Relaxed surfaces of P4Ta16C8S8Cs (P-6m2)

Miller indices refer to the conventional cell with roughly a = 6.6 Å, c = 17.2 Å. A slab's termination, or an adsorbate's site, needn't be the most stable one. Unless it was free, the lattice is the bulk crystal's, which may come from another functional.

A (0001) slab with O added as an adsorbate (16 C, 2 Cs, 1 O, 8 P, 16 S and 32 Ta atoms), relaxed in r2SCAN with the first 41 atoms held:
75
Lattice="6.6017 0 0 0 11.4344 0 0 0 33.6021" pbc="T T F"
Cs 0 11.421 7.272
S 1.666 0.966 9.935
S 4.936 0.966 9.935
S 0 3.812 9.919
S 3.301 3.815 9.922
S 1.65 6.668 9.922
S 4.951 6.668 9.922
S 0 9.509 9.935
S 3.301 9.53 9.914
Ta 0 1.918 11.539
Ta 3.301 1.926 11.545
Ta 1.653 4.766 11.525
Ta 4.949 4.766 11.525
Ta 0 7.602 11.535
Ta 3.301 7.619 11.525
Ta 1.661 10.474 11.541
Ta 4.941 10.474 11.541
C 0 -0.001 12.678
C 3.301 0.003 12.684
C 1.648 2.863 12.687
C 4.953 2.863 12.687
C 0 5.713 12.684
C 3.301 5.719 12.681
C 1.65 8.572 12.681
C 4.952 8.572 12.681
Ta 1.652 0.954 13.829
Ta 4.95 0.954 13.829
Ta 0 3.815 13.829
Ta 3.301 3.815 13.832
Ta 1.653 6.671 13.832
Ta 4.949 6.671 13.832
Ta 0 9.526 13.829
Ta 3.301 9.525 13.831
P 1.65 10.482 15.55
P 4.952 10.482 15.55
P 0 1.906 15.551
P 3.301 1.906 15.55
P 1.651 4.765 15.552
P 4.951 4.765 15.552
P 0 7.623 15.552
P 3.301 7.623 15.551
Ta 4.954 0.949 17.269
Ta 1.648 0.952 17.271
Ta 0.005 3.81 17.267
Ta 3.298 3.808 17.269
Ta 1.646 6.668 17.269
Ta 4.955 6.67 17.281
Ta 3.31 9.543 17.272
Ta 6.593 9.542 17.269
C 0.001 0.002 18.425
C 1.651 2.854 18.421
C 4.952 2.855 18.417
C 0.009 5.716 18.415
C 3.294 5.712 18.415
C 1.646 8.574 18.413
C 4.952 8.592 18.412
C 3.3 11.432 18.423
Ta 0.002 1.899 19.578
Ta 3.3 1.886 19.57
Ta 1.644 4.756 19.559
Ta 4.964 4.755 19.558
Ta 3.307 7.638 19.562
Ta 6.592 7.64 19.571
Ta 1.649 10.48 19.579
Ta 4.953 10.487 19.582
S 4.947 6.665 21.14
S 1.651 0.952 21.184
S 4.952 0.956 21.183
S 0.003 3.822 21.189
S 3.311 3.808 21.168
S 1.642 6.684 21.159
S 3.305 9.526 21.184
S 6.597 9.529 21.186
O 4.903 6.589 22.663
Cs 2.663 5.468 24.034

A (0001) slab with O added as an adsorbate (16 C, 2 Cs, 1 O, 8 P, 16 S and 32 Ta atoms), relaxed in r2SCAN with the first 41 atoms held:
75
Lattice="6.6017 0 0 0 11.4344 0 0 0 33.6021" pbc="T T F"
Cs 0 11.421 7.272
S 1.666 0.966 9.935
S 4.936 0.966 9.935
S 0 3.812 9.919
S 3.301 3.815 9.922
S 1.65 6.668 9.922
S 4.951 6.668 9.922
S 0 9.509 9.935
S 3.301 9.53 9.914
Ta 0 1.918 11.539
Ta 3.301 1.926 11.545
Ta 1.653 4.766 11.525
Ta 4.949 4.766 11.525
Ta 0 7.602 11.535
Ta 3.301 7.619 11.525
Ta 1.661 10.474 11.541
Ta 4.941 10.474 11.541
C 0 -0.001 12.678
C 3.301 0.003 12.684
C 1.648 2.863 12.687
C 4.953 2.863 12.687
C 0 5.713 12.684
C 3.301 5.719 12.681
C 1.65 8.572 12.681
C 4.952 8.572 12.681
Ta 1.652 0.954 13.829
Ta 4.95 0.954 13.829
Ta 0 3.815 13.829
Ta 3.301 3.815 13.832
Ta 1.653 6.671 13.832
Ta 4.949 6.671 13.832
Ta 0 9.526 13.829
Ta 3.301 9.525 13.831
P 1.65 10.482 15.55
P 4.952 10.482 15.55
P 0 1.906 15.551
P 3.301 1.906 15.55
P 1.651 4.765 15.552
P 4.951 4.765 15.552
P 0 7.623 15.552
P 3.301 7.623 15.551
Ta 1.646 0.946 17.263
Ta 4.955 0.952 17.282
Ta 3.304 3.819 17.27
Ta 6.598 3.82 17.268
Ta 1.647 6.671 17.276
Ta 4.955 6.666 17.276
Ta 0.006 9.532 17.27
Ta 3.295 9.532 17.273
C 1.649 2.856 18.411
C 4.951 2.862 18.416
C 0.002 5.722 18.423
C 3.299 5.717 18.428
C 1.651 8.579 18.421
C 4.952 8.58 18.418
C 0.007 11.43 18.42
C 3.293 11.423 18.414
Ta 0.012 1.906 19.574
Ta 3.288 1.887 19.558
Ta 1.638 4.76 19.564
Ta 4.963 4.761 19.56
Ta 0.005 7.637 19.569
Ta 3.298 7.632 19.569
Ta 1.648 10.482 19.577
Ta 4.954 10.473 19.581
S 1.652 0.949 21.185
S 4.949 0.962 21.15
S 3.303 3.782 21.156
S 6.598 3.808 21.191
S 1.644 6.677 21.184
S 4.963 6.682 21.174
S 0 9.538 21.187
S 3.302 9.537 21.187
O 4.933 1.008 22.648
Cs 3.404 5.52 23.887

A (0001) slab (16 C, 2 Cs, 8 P, 16 S and 32 Ta atoms), relaxed in r2SCAN with the first 41 atoms held:
74
Lattice="6.6017 0 0 0 11.4344 0 0 0 33.6021" pbc="T T F"
Cs 0 11.421 7.272
S 1.666 0.966 9.935
S 4.936 0.966 9.935
S 0 3.812 9.919
S 3.301 3.815 9.922
S 1.65 6.668 9.922
S 4.951 6.668 9.922
S 0 9.509 9.935
S 3.301 9.53 9.914
Ta 0 1.918 11.539
Ta 3.301 1.926 11.545
Ta 1.653 4.766 11.525
Ta 4.949 4.766 11.525
Ta 0 7.602 11.535
Ta 3.301 7.619 11.525
Ta 1.661 10.474 11.541
Ta 4.941 10.474 11.541
C 0 -0.001 12.678
C 3.301 0.003 12.684
C 1.648 2.863 12.687
C 4.953 2.863 12.687
C 0 5.713 12.684
C 3.301 5.719 12.681
C 1.65 8.572 12.681
C 4.952 8.572 12.681
Ta 1.652 0.954 13.829
Ta 4.95 0.954 13.829
Ta 0 3.815 13.829
Ta 3.301 3.815 13.832
Ta 1.653 6.671 13.832
Ta 4.949 6.671 13.832
Ta 0 9.526 13.829
Ta 3.301 9.525 13.831
P 1.65 10.482 15.55
P 4.952 10.482 15.55
P 0 1.906 15.551
P 3.301 1.906 15.55
P 1.651 4.765 15.552
P 4.951 4.765 15.552
P 0 7.623 15.552
P 3.301 7.623 15.551
Ta 1.648 0.955 17.272
Ta 4.954 0.955 17.271
Ta 0 3.809 17.272
Ta 3.301 3.809 17.274
Ta 1.647 6.67 17.274
Ta 4.955 6.671 17.274
Ta 3.302 9.533 17.275
Ta 6.601 9.533 17.271
C 0 0.001 18.421
C 1.651 2.854 18.421
C 4.951 2.854 18.421
C 0 5.719 18.418
C 3.301 5.715 18.423
C 1.652 8.58 18.415
C 4.95 8.58 18.415
C 3.301 11.43 18.418
Ta 0 1.901 19.577
Ta 3.301 1.885 19.567
Ta 1.64 4.757 19.561
Ta 4.962 4.757 19.561
Ta 3.302 7.635 19.561
Ta 6.601 7.643 19.557
Ta 1.648 10.483 19.577
Ta 4.954 10.483 19.578
S 1.65 0.951 21.181
S 4.951 0.951 21.181
S 0 3.814 21.189
S 3.301 3.794 21.167
S 1.635 6.683 21.167
S 4.967 6.684 21.167
S 0 9.532 21.18
S 3.301 9.53 21.182
Cs 3.306 5.722 23.828
